Relaxed point defects in AlInO3 (C2/m)

Each is one defect in a periodic cell, named by the atoms that it adds and removes. Nearby atoms may have rearranged, and its site needn't be the most stable one. Unless it was free, the lattice is the bulk crystal's, which may come from another functional.

One interstitial H atom (Al18HIn18O54, charge +1), loosely relaxed in r2SCAN:
91
Lattice="0 9.4861 0 7.6345 4.7431 -5.7199 -11.6226 0 -5.9326" pbc="T T T"
Al -5.371 7.897 -10.456
Al -5.378 11.07 -10.462
Al -5.424 4.746 -10.447
O -4.538 6.3 -10.218
O -4.564 9.486 -10.183
O -4.555 12.669 -10.218
In -2.43 6.354 -9.785
In -2.406 9.482 -9.848
In -2.46 12.606 -9.761
O -6.7 4.752 -9.203
O -0.292 6.311 -9.168
O -6.671 7.889 -9.222
O -6.677 11.086 -9.232
O -0.301 12.665 -9.164
O -0.276 9.489 -9.149
O -2.556 4.748 -8.337
O -2.518 7.916 -8.283
O -2.521 11.045 -8.274
In -6.819 3.158 -7.665
In -6.83 6.348 -7.652
In -6.745 9.494 -7.74
In -0.364 4.744 -7.6
In -0.363 7.91 -7.6
In -0.364 11.064 -7.597
O -4.651 3.154 -7.337
O 1.777 4.744 -7.257
O -4.663 6.342 -7.329
O 1.782 7.904 -7.257
O -4.638 9.485 -7.311
O 1.782 11.071 -7.258
Al -3.856 4.749 -7.076
Al -3.819 7.908 -7.057
Al -3.826 11.066 -7.053
Al 2.599 6.322 -6.999
Al 2.602 9.487 -7.009
Al 2.599 12.653 -6.999
O -7.134 1.542 -6.334
O -0.682 3.164 -6.269
O -7.114 4.75 -6.334
O -0.681 6.324 -6.271
O -7.187 7.979 -6.312
O -0.678 9.486 -6.264
O 5.731 4.742 -6.195
O 5.76 7.904 -6.194
O 5.756 11.064 -6.2
H -8.627 9.316 -5.699
O -9.582 9.456 -5.573
O -9.761 3.133 -5.454
O -3.349 4.747 -5.409
O -9.776 6.351 -5.447
O -3.335 7.908 -5.385
O -3.341 11.072 -5.383
O 3.093 6.315 -5.323
O 3.102 9.487 -5.336
O 3.093 12.662 -5.324
Al -6.598 1.585 -4.661
Al -6.611 4.747 -4.659
Al -0.19 3.164 -4.587
Al -0.191 6.328 -4.588
Al -6.601 7.909 -4.649
Al -0.191 9.488 -4.589
O -5.797 3.165 -4.416
O -5.797 6.332 -4.421
O -5.79 9.489 -4.397
O 0.627 4.746 -4.337
O 0.633 7.908 -4.335
O 0.632 11.068 -4.333
In -3.633 3.17 -4.053
In -3.631 6.321 -4.055
In 2.775 4.746 -3.969
In 2.794 7.902 -4.006
In -3.632 9.489 -4.045
In 2.793 11.073 -4.007
O -1.491 3.163 -3.359
O -1.491 6.325 -3.361
O -1.485 9.488 -3.352
O -3.742 1.584 -2.511
O -3.735 4.745 -2.519
O -3.744 7.905 -2.514
O 2.695 9.485 -2.476
O 2.676 3.149 -2.437
O 2.674 6.339 -2.431
In -1.617 1.583 -1.82
In -1.586 4.741 -1.824
In -1.619 7.903 -1.822
O 0.545 7.91 -1.457
O 0.551 1.569 -1.446
O 0.572 4.74 -1.449
Al 1.34 9.481 -1.347
Al 1.378 3.155 -1.207
Al 1.372 6.327 -1.203

One interstitial H atom (Al18HIn18O54, charge -1), loosely relaxed in r2SCAN:
91
Lattice="0 9.4861 0 7.6345 4.7431 -5.7199 -11.6226 0 -5.9326" pbc="T T T"
Al -5.423 7.948 -10.492
Al -5.422 11.03 -10.492
Al -5.269 4.746 -10.298
O -4.545 6.448 -10.311
O -4.546 12.53 -10.308
O -4.566 9.489 -10.222
In -2.445 6.327 -9.798
In -2.405 9.489 -9.845
In -2.444 12.651 -9.798
O -6.774 4.747 -9.263
O -0.251 6.338 -9.154
O -6.7 7.929 -9.237
O -0.241 9.489 -9.161
O -6.7 11.048 -9.237
O -0.252 12.639 -9.154
H -4.529 4.748 -8.801
O -2.492 7.929 -8.28
O -2.492 11.048 -8.279
O -2.376 4.745 -8.235
In -6.753 3.163 -7.71
In -6.753 6.329 -7.709
In -6.785 9.488 -7.675
In -0.332 4.745 -7.604
In -0.346 7.91 -7.619
In -0.346 11.066 -7.619
O 1.817 4.745 -7.274
O 1.805 7.918 -7.266
O -4.628 9.488 -7.306
O 1.805 11.059 -7.266
O -4.644 3.06 -7.238
Al -3.895 4.745 -7.23
O -4.644 6.43 -7.236
Al 2.611 6.339 -7.006
Al -3.778 7.942 -7.035
Al 2.635 9.489 -7.012
Al -3.779 11.034 -7.035
Al 2.611 12.638 -7.006
O -7.115 1.585 -6.351
O -7.042 4.745 -6.36
O -7.117 7.905 -6.35
O -0.6 3.153 -6.261
O -0.601 6.336 -6.261
O -0.641 9.488 -6.264
O 5.659 7.95 -6.225
O 5.663 11.027 -6.225
O 5.835 4.744 -6.103
O -3.397 4.745 -5.488
O -9.698 3.16 -5.444
O -9.7 6.332 -5.445
O -3.247 7.947 -5.369
O -9.796 9.489 -5.432
O -3.248 11.031 -5.369
O 3.051 6.338 -5.321
O 3.078 9.489 -5.319
O 3.051 12.64 -5.322
Al -6.611 1.587 -4.679
Al -6.575 4.745 -4.676
Al -6.611 7.903 -4.679
Al -0.163 3.155 -4.577
Al -0.164 6.337 -4.577
Al -0.193 9.489 -4.573
O -5.775 3.154 -4.412
O -5.775 6.337 -4.412
O -5.78 9.488 -4.433
O 0.633 4.746 -4.305
O 0.637 7.919 -4.317
O 0.637 11.059 -4.317
In -3.612 3.174 -4.109
In -3.612 6.317 -4.109
In 2.791 4.745 -3.981
In 2.781 7.912 -3.964
In -3.624 9.489 -4.004
In 2.782 11.066 -3.964
O -1.475 3.154 -3.365
O -1.475 6.338 -3.365
O -1.468 9.49 -3.314
O -3.73 4.745 -2.558
O -3.719 1.595 -2.505
O -3.719 7.894 -2.506
O 2.691 3.158 -2.43
O 2.691 6.332 -2.43
O 2.676 9.488 -2.42
In -1.574 4.746 -1.866
In -1.585 1.575 -1.758
In -1.585 7.915 -1.759
O 0.578 1.596 -1.458
O 0.578 7.895 -1.459
O 0.58 4.745 -1.424
Al 1.415 3.161 -1.182
Al 1.414 6.329 -1.183
Al 1.374 9.488 -1.186
